Relaxed structures from a DFT study of an O vacancy holding one H in amorphous In-Ga oxide (In:Ga = 1:2)

They can include metastable forms and reference structures, such as a clean host or a free molecule. Learned potentials proposed many of the starting structures, and made any amorphous part.

A periodic cell (Ga48HIn24O107, charge +1), relaxed in HSE06:
180
Lattice="13.1128 0 0 0 13.1128 0 0 0 13.1128" pbc="T T T"
Ga 6.255 8.571 0.124
O 12.664 12.564 0.08
In 7.044 5.049 0.201
O 2.176 11.115 0.164
O 7.333 11.141 0.179
Ga 1.957 6.858 0.277
In 11.677 10.74 0.444
O 10.633 4.255 0.546
O 3.309 5.647 0.545
O 11.342 7.208 0.533
O 7.954 3.187 0.606
In 12.677 4.019 0.629
O 3.124 2.731 0.791
Ga 1.282 12.714 0.795
In 11.388 0.961 1.028
O 5.764 0.606 1.118
In 9.326 7.355 1.069
O 4.753 8.824 1.149
O 7.746 8.641 1.184
In 4.062 10.947 1.335
O 1.01 7.763 1.522
O 10.197 9.737 1.527
Ga 4.149 1.412 1.574
O 12.991 2.157 1.653
Ga 9.291 3.755 1.761
In 8.387 10.699 1.882
O 3.166 13.004 1.895
O 8.286 5.376 2.006
Ga 12.44 7.058 1.992
In 3.826 4.367 2.13
O 12.818 5.294 2.243
O 5.482 5.842 2.246
O 10.869 12.526 2.3
O 10.069 2.227 2.355
O 12.679 10.317 2.389
O 8.242 12.737 2.519
Ga 4.784 7.644 2.611
O 0.637 12.871 2.579
O 5.695 11.295 2.665
Ga 6.48 13.012 2.71
O 4.689 2.617 2.895
O 2.763 10.512 2.933
O 10.245 7.51 2.961
In 1.411 9.036 3.1
Ga 11.111 9.276 3.123
Ga 0.175 1.553 3.405
O 3.152 7.472 3.421
Ga 12.251 11.855 3.425
Ga 6.865 5.395 3.482
O 2.334 4.131 3.57
O 12.593 8.098 3.583
In 9.728 0.711 3.73
Ga 0.605 4.692 3.662
O 5.888 8.494 3.833
In 2.332 12.417 3.792
O 7.1 3.622 3.948
O 8.048 10.149 3.912
Ga 6.203 10.281 4.122
O 12.783 3.199 4.19
O 11.94 0.537 4.35
O 6.021 0.608 4.337
O 1.819 1.357 4.353
O 10.81 10.617 4.389
Ga 5.731 2.437 4.517
O 7.826 6.632 4.466
Ga 9.652 6.617 4.454
O 9.998 4.811 4.577
Ga 2.591 2.879 4.972
O 5.457 5.845 4.974
O 0.429 5.857 4.984
O 0.313 11.575 5.028
Ga 9.13 11.043 5.067
Ga 11.289 3.586 5.178
O 8.679 12.795 5.238
O 10.027 2.251 5.344
Ga 3.109 7.496 5.276
O 1.617 8.658 5.322
Ga 6.336 7.458 5.395
O 4.312 3.229 5.521
In 8.435 3.501 5.572
O 2.92 11.752 5.587
In 12.738 7.622 5.662
O 6.03 11.244 5.682
O 10.558 7.567 5.753
O 4.633 8.241 6.035
Ga 7 0.102 6.128
O 6.823 2.088 6.195
Ga 4.366 5.016 6.202
O 2.773 5.934 6.201
In 12.517 12.982 6.229
In 1.44 10.398 6.435
O 1.701 3.445 6.521
Ga 4.445 11.637 6.543
Ga 0.919 5.136 6.633
O 12.096 4.283 6.662
O 9.208 10.314 6.798
O 7.345 7.917 6.89
Ga 10.583 9.02 6.923
O 12.39 9.243 6.947
O 7.73 4.734 7.013
O 4.949 0.067 7.34
O 0.139 6.582 7.482
O 10.905 12.737 7.51
O 12.923 1.313 7.602
O 3.566 10.304 7.591
Ga 4.747 8.837 7.757
O 7.758 12.603 7.762
O 4.968 4.804 7.883
Ga 1.191 2.454 8.035
In 6.367 3.288 7.956
In 8.513 6.351 7.978
Ga 7.811 9.396 7.964
O 1.147 11.53 8.131
O 9.569 8.183 8.297
Ga 11.655 4.217 8.41
Ga 9.468 11.799 8.372
O 6.092 9.88 8.451
Ga 11.42 0.937 8.737
O 8.07 2.331 8.662
O 4.413 7.372 8.715
Ga 4.011 0.723 8.789
O 9.967 4.991 8.786
O 2.494 1.634 8.879
O 0.354 3.931 8.902
Ga 0.269 7.691 8.905
O 1.626 8.912 8.915
O 10.921 2.631 9.071
Ga 2.557 10.631 9.204
O 11.034 10.573 9.16
O 5.396 1.823 9.422
Ga 5.46 5.927 9.397
O 8.57 10.392 9.383
In 7.379 0.551 9.515
Ga 9.258 3.375 9.466
O 7.208 6.859 9.563
In 12.847 11.331 9.609
O 9.496 0.036 9.795
Ga 10.305 9.008 9.829
O 6.463 4.361 9.906
O 3.733 12.289 9.89
O 11.895 8.05 9.951
O 12.138 0.063 10.226
O 1.093 6.615 10.232
In 2.983 7.683 10.226
O 3.719 9.687 10.367
In 5.495 10.619 10.379
In 0.746 4.621 10.832
O 4.215 6.075 10.813
O 1.475 11.077 10.812
Ga 5.93 2.962 10.905
O 6.841 12.111 10.882
O 11.686 5.282 11.116
Ga 7.748 7.388 11.235
O 9.108 3.458 11.274
O 2.71 3.705 11.273
O 9.277 8.561 11.307
Ga 10.614 12.964 11.272
O 7.009 1.597 11.427
O 6.647 9.175 11.502
In 8.376 10.548 11.546
Ga 3.024 12.195 11.649
In 12.356 7.231 11.807
Ga 10.145 4.819 11.955
Ga 3.911 4.843 12.071
O 10.251 11.358 12.07
O 0.345 2.982 12.159
O 2.342 8.22 12.217
Ga 1.399 9.79 12.221
O 12.757 9.375 12.348
O 2.174 0.541 12.446
O 10.288 1.25 12.426
Ga 2.065 2.383 12.406
O 8.839 6.1 12.365
Ga 8.519 1.949 12.479
O 5.427 3.876 12.477
O 6.422 6.846 12.523
O 4.676 11.787 12.519
O 0.61 5.766 12.75
Ga 6.496 12.736 12.723
H 8.048 0.388 13.109
